Relaxed structures: I41/amd Sn(110) on Pm-3m LuPd(111)

9 cells of Sn(110) on 6 of LuPd(111), with [001] along [10-1]; the film is strained by +3.9% and −2.5% in the plane and −0.3% along its normal. The learned potential PET-MAD placed the film on the substrate, for up to three pairs of terminations. DFT then relaxed up to 6 Å on each side of the interface, with the rest of the substrate held and the rest of the film rigid, and the same atoms of each slab alone.

The interface (Lu36Pd36Sn54), relaxed in r2SCAN+rVV10:
126
Lattice="-9.6039 0 0 2.401 -12.4759 0 0 0 35.84" pbc="T T F"
Lu -4.816 -8.321 6.743
Lu -0.013 -8.321 6.743
Lu -7.216 -4.162 6.743
Lu -2.415 -4.162 6.743
Lu -4.816 -0.003 6.743
Lu -0.013 -0.003 6.743
Pd -7.214 -9.708 7.764
Pd -2.412 -9.708 7.764
Pd -4.813 -5.549 7.764
Pd -0.011 -5.549 7.764
Pd -7.214 -1.39 7.764
Pd -2.412 -1.39 7.764
Lu -4.811 -11.093 8.7
Lu -0.009 -11.093 8.7
Lu -7.212 -6.934 8.7
Lu -2.41 -6.934 8.7
Lu -4.811 -2.776 8.7
Lu -0.009 -2.776 8.7
Pd -4.809 -8.319 9.531
Pd -0.007 -8.319 9.531
Pd -7.21 -4.16 9.531
Pd -2.408 -4.16 9.531
Pd -4.809 -0.002 9.531
Pd -0.007 -0.002 9.531
Lu -7.205 -9.704 10.656
Lu -2.403 -9.704 10.656
Lu -4.804 -5.545 10.656
Lu -0.002 -5.545 10.656
Lu -7.205 -1.387 10.656
Lu -2.403 -1.387 10.656
Pd -4.804 -11.09 11.608
Pd -0.002 -11.09 11.608
Pd -7.205 -6.931 11.608
Pd -2.403 -6.931 11.608
Pd -4.804 -2.773 11.608
Pd -0.002 -2.773 11.608
Lu -4.806 -8.328 12.593
Lu -0.006 -8.318 12.589
Lu -7.201 -4.164 12.579
Lu -2.386 -4.17 12.582
Lu -4.802 -0.003 12.587
Lu -0.003 -0.001 12.585
Pd -2.426 -9.703 13.645
Pd -4.793 -5.533 13.638
Pd -7.185 -9.726 13.736
Pd -0.005 -5.566 13.738
Pd -7.171 -1.384 13.651
Pd -2.397 -1.393 13.699
Lu -4.834 -11.103 14.535
Lu 0.002 -11.088 14.488
Lu -7.228 -6.952 14.487
Lu -2.394 -6.935 14.531
Lu -4.768 -2.773 14.513
Lu 0.009 -2.784 14.484
Pd -7.206 -4.193 15.443
Pd 2.381 -12.474 15.49
Pd -4.856 -8.325 15.471
Pd -0.001 -8.337 15.506
Pd -2.345 -4.164 15.47
Pd -4.777 -0.03 15.461
Lu -2.481 -9.714 16.497
Lu -4.79 -5.525 16.506
Lu -7.165 -1.402 16.521
Lu -2.369 -1.365 16.626
Lu -7.257 -9.703 16.676
Lu -0.002 -5.57 16.67
Pd 0.031 -2.73 17.248
Pd -0.098 -11.044 17.259
Pd -7.114 -6.864 17.261
Pd -2.478 -6.912 17.385
Pd -4.824 -2.73 17.394
Pd -4.792 -11.069 17.471
Sn -7.1 -4.214 18.248
Sn -2.419 -12.434 18.255
Sn -0.38 -8.46 18.339
Sn -4.812 -8.295 18.268
Sn -2.547 -4.133 18.262
Sn -9.359 -0.111 18.297
Sn -7.687 -7.561 19.818
Sn -0.013 -3.59 19.843
Sn 0.308 -11.888 19.857
Sn -4.105 -10.668 20.217
Sn -3.41 -6.413 20.196
Sn -5.443 -2.265 20.159
Sn -6.94 -10.071 21.136
Sn -1.376 -9.78 21.149
Sn -2.557 -2.106 21.05
Sn -0.575 -6.125 21.197
Sn -6.124 -5.423 21.176
Sn -8.149 -1.365 21.173
Sn 0.593 -8.181 23.042
Sn -3.908 -12.232 23.061
Sn -0.919 -12.24 23.067
Sn 2.166 -12.248 23.106
Sn -5.902 -8.012 23.085
Sn -2.936 -8.024 23.075
Sn -7.903 -3.886 23.051
Sn -1.386 -3.939 23.139
Sn -4.437 -3.935 23.171
Sn -6.623 -10.162 25.173
Sn -3.421 -10.162 25.173
Sn -0.22 -10.162 25.173
Sn -5.289 -6.004 25.173
Sn -2.088 -6.004 25.173
Sn 1.114 -6.004 25.173
Sn -7.156 -1.845 25.173
Sn -3.955 -1.845 25.173
Sn -0.754 -1.845 25.173
Sn -5.692 -12.243 27.236
Sn -2.49 -12.243 27.236
Sn 0.711 -12.243 27.236
Sn -7.559 -8.084 27.236
Sn -4.358 -8.084 27.236
Sn -1.157 -8.084 27.236
Sn -6.225 -3.926 27.236
Sn -3.024 -3.926 27.236
Sn 0.177 -3.926 27.236
Sn -5.014 -10.17 29.247
Sn -1.813 -10.17 29.247
Sn 1.389 -10.17 29.247
Sn -6.881 -6.011 29.247
Sn -3.68 -6.011 29.247
Sn -0.479 -6.011 29.247
Sn -8.749 -1.853 29.247
Sn -5.548 -1.853 29.247
Sn -2.346 -1.853 29.247

The strained slab of I41/amd Sn(110) alone (Sn54), relaxed in r2SCAN+rVV10:
54
Lattice="-9.6039 0 0 2.401 -12.4759 0 0 0 24" pbc="T T F"
Sn -6.223 -11.829 6.902
Sn -3.021 -11.828 6.902
Sn 0.18 -11.83 6.903
Sn -8.092 -7.667 6.901
Sn -4.89 -7.666 6.9
Sn -1.689 -7.667 6.901
Sn -6.747 -3.51 6.896
Sn -3.545 -3.512 6.897
Sn -0.345 -3.512 6.897
Sn -4.741 -9.92 8.834
Sn -1.539 -9.921 8.835
Sn 1.662 -9.921 8.835
Sn -6.609 -5.761 8.835
Sn -3.408 -5.761 8.837
Sn -0.207 -5.762 8.837
Sn -8.46 -1.608 8.834
Sn -5.259 -1.608 8.834
Sn -2.058 -1.608 8.835
Sn -4.441 -12.103 10.92
Sn -1.24 -12.103 10.921
Sn 1.962 -12.103 10.921
Sn -6.297 -7.948 10.918
Sn -3.095 -7.947 10.919
Sn 0.106 -7.948 10.919
Sn -8.157 -3.79 10.92
Sn -4.955 -3.79 10.92
Sn -1.754 -3.79 10.921
Sn -6.601 -10.116 13.031
Sn -3.4 -10.116 13.031
Sn -0.199 -10.116 13.031
Sn -5.267 -5.957 13.031
Sn -2.066 -5.957 13.031
Sn 1.135 -5.957 13.031
Sn -7.135 -1.798 13.031
Sn -3.933 -1.798 13.031
Sn -0.732 -1.798 13.031
Sn -5.67 -12.196 15.093
Sn -2.469 -12.196 15.093
Sn 0.733 -12.196 15.093
Sn -7.537 -8.037 15.093
Sn -4.336 -8.037 15.093
Sn -1.135 -8.037 15.093
Sn -6.204 -3.879 15.093
Sn -3.002 -3.879 15.093
Sn 0.199 -3.879 15.093
Sn -4.992 -10.123 17.104
Sn -1.791 -10.123 17.104
Sn 1.41 -10.123 17.104
Sn -6.86 -5.964 17.104
Sn -3.658 -5.964 17.104
Sn -0.457 -5.964 17.104
Sn -8.727 -1.806 17.104
Sn -5.526 -1.806 17.104
Sn -2.325 -1.806 17.104

The interface (Lu36Pd36Sn54), relaxed in r2SCAN+rVV10:
126
Lattice="-9.6039 0 0 2.401 -12.4759 0 0 0 35.84" pbc="T T F"
Pd -7.211 -9.709 6.827
Pd -2.409 -9.709 6.827
Pd -4.81 -5.55 6.827
Pd -0.008 -5.55 6.827
Pd -7.211 -1.391 6.827
Pd -2.409 -1.391 6.827
Lu -4.81 -11.093 7.37
Lu -0.008 -11.093 7.37
Lu -7.211 -6.935 7.37
Lu -2.409 -6.935 7.37
Lu -4.81 -2.776 7.37
Lu -0.008 -2.776 7.37
Pd -4.811 -8.318 8.484
Pd -0.009 -8.318 8.484
Pd -7.212 -4.16 8.484
Pd -2.41 -4.16 8.484
Pd -4.811 -0.001 8.484
Pd -0.009 -0.001 8.484
Lu -7.211 -9.704 9.466
Lu -2.409 -9.704 9.466
Lu -4.81 -5.545 9.466
Lu -0.008 -5.545 9.466
Lu -7.211 -1.387 9.466
Lu -2.409 -1.387 9.466
Pd -4.81 -11.09 10.305
Pd -0.008 -11.09 10.305
Pd -7.211 -6.932 10.305
Pd -2.409 -6.932 10.305
Pd -4.81 -2.773 10.305
Pd -0.008 -2.773 10.305
Lu -4.806 -8.317 11.373
Lu -0.003 -8.317 11.373
Lu -7.206 -4.159 11.373
Lu -2.405 -4.159 11.373
Lu -4.806 0 11.373
Lu -0.004 0 11.373
Pd -2.4 -9.765 12.234
Pd -4.828 -5.582 12.35
Pd -7.214 -9.656 12.372
Pd 0.008 -5.497 12.394
Pd -7.201 -1.402 12.41
Pd -2.408 -1.428 12.444
Lu -2.39 -6.912 13.231
Lu 0.06 -11.151 13.285
Lu -4.863 -11.131 13.265
Lu -7.238 -6.895 13.319
Lu -4.8 -2.782 13.307
Lu -0.016 -2.758 13.358
Pd -4.797 -8.33 14.312
Pd 0 -8.295 14.362
Pd -2.414 -4.165 14.435
Pd -7.231 -4.099 14.385
Pd -4.777 -0.107 14.408
Pd -7.213 -12.357 14.578
Lu -2.383 -9.806 14.97
Lu -4.854 -5.609 15.212
Lu -7.214 -9.577 15.258
Lu 0.006 -5.534 15.31
Lu -7.287 -1.321 15.341
Lu -2.311 -1.379 15.41
Pd -2.42 -6.983 15.976
Pd -4.718 -11.073 16.061
Pd -0.093 -11.088 16.108
Pd -4.764 -2.721 16.077
Pd -7.232 -6.889 16.286
Pd 0.016 -2.895 16.297
Lu -4.411 -8.499 17.182
Lu -0.394 -8.459 17.244
Lu -7.013 -4.051 17.217
Lu -2.411 -12.356 17.296
Lu -2.622 -4.312 17.288
Lu -7.186 -11.829 17.6
Sn -7.192 -8.796 18.487
Sn 0.583 -5.945 18.493
Sn -1.42 -1.887 18.56
Sn -7.928 -1.675 18.62
Sn -5.566 -6.207 18.656
Sn -4.665 -2.503 18.91
Sn -0.268 -10.875 19.005
Sn -4.47 -10.835 19.041
Sn -2.488 -6.782 18.977
Sn -2.245 -12.459 20.605
Sn -2.211 -4.111 20.615
Sn -8.691 -3.966 20.621
Sn -0.46 -8.318 20.718
Sn -3.912 -8.515 20.916
Sn -5.718 -4.363 20.986
Sn -1.276 -0.072 20.975
Sn -7.887 -0.145 21.117
Sn -6.999 -8.406 21.379
Sn -2.941 -1.997 22.749
Sn -2.38 -10.312 22.81
Sn 0.723 -10.344 22.948
Sn -4.311 -6.226 22.894
Sn -1.226 -6.18 22.855
Sn -7.771 -6.072 22.913
Sn -6.107 -2.029 22.912
Sn 0.242 -2.152 23.006
Sn -5.531 -10.406 23.067
Sn -6.49 -12.396 25.007
Sn -3.288 -12.396 25.007
Sn -0.087 -12.396 25.007
Sn -5.156 -8.238 25.007
Sn -1.954 -8.238 25.007
Sn 1.247 -8.238 25.007
Sn -7.023 -4.079 25.007
Sn -3.822 -4.079 25.007
Sn -0.621 -4.079 25.007
Sn -7.426 -10.318 27.07
Sn -4.225 -10.318 27.07
Sn -1.023 -10.318 27.07
Sn -6.092 -6.159 27.07
Sn -2.891 -6.159 27.07
Sn 0.311 -6.159 27.07
Sn -7.96 -2.001 27.07
Sn -4.758 -2.001 27.07
Sn -1.557 -2.001 27.07
Sn -4.881 -12.403 29.08
Sn -1.679 -12.403 29.08
Sn 1.522 -12.403 29.08
Sn -6.748 -8.245 29.08
Sn -3.547 -8.245 29.08
Sn -0.345 -8.245 29.08
Sn -8.616 -4.086 29.08
Sn -5.414 -4.086 29.08
Sn -2.213 -4.086 29.08
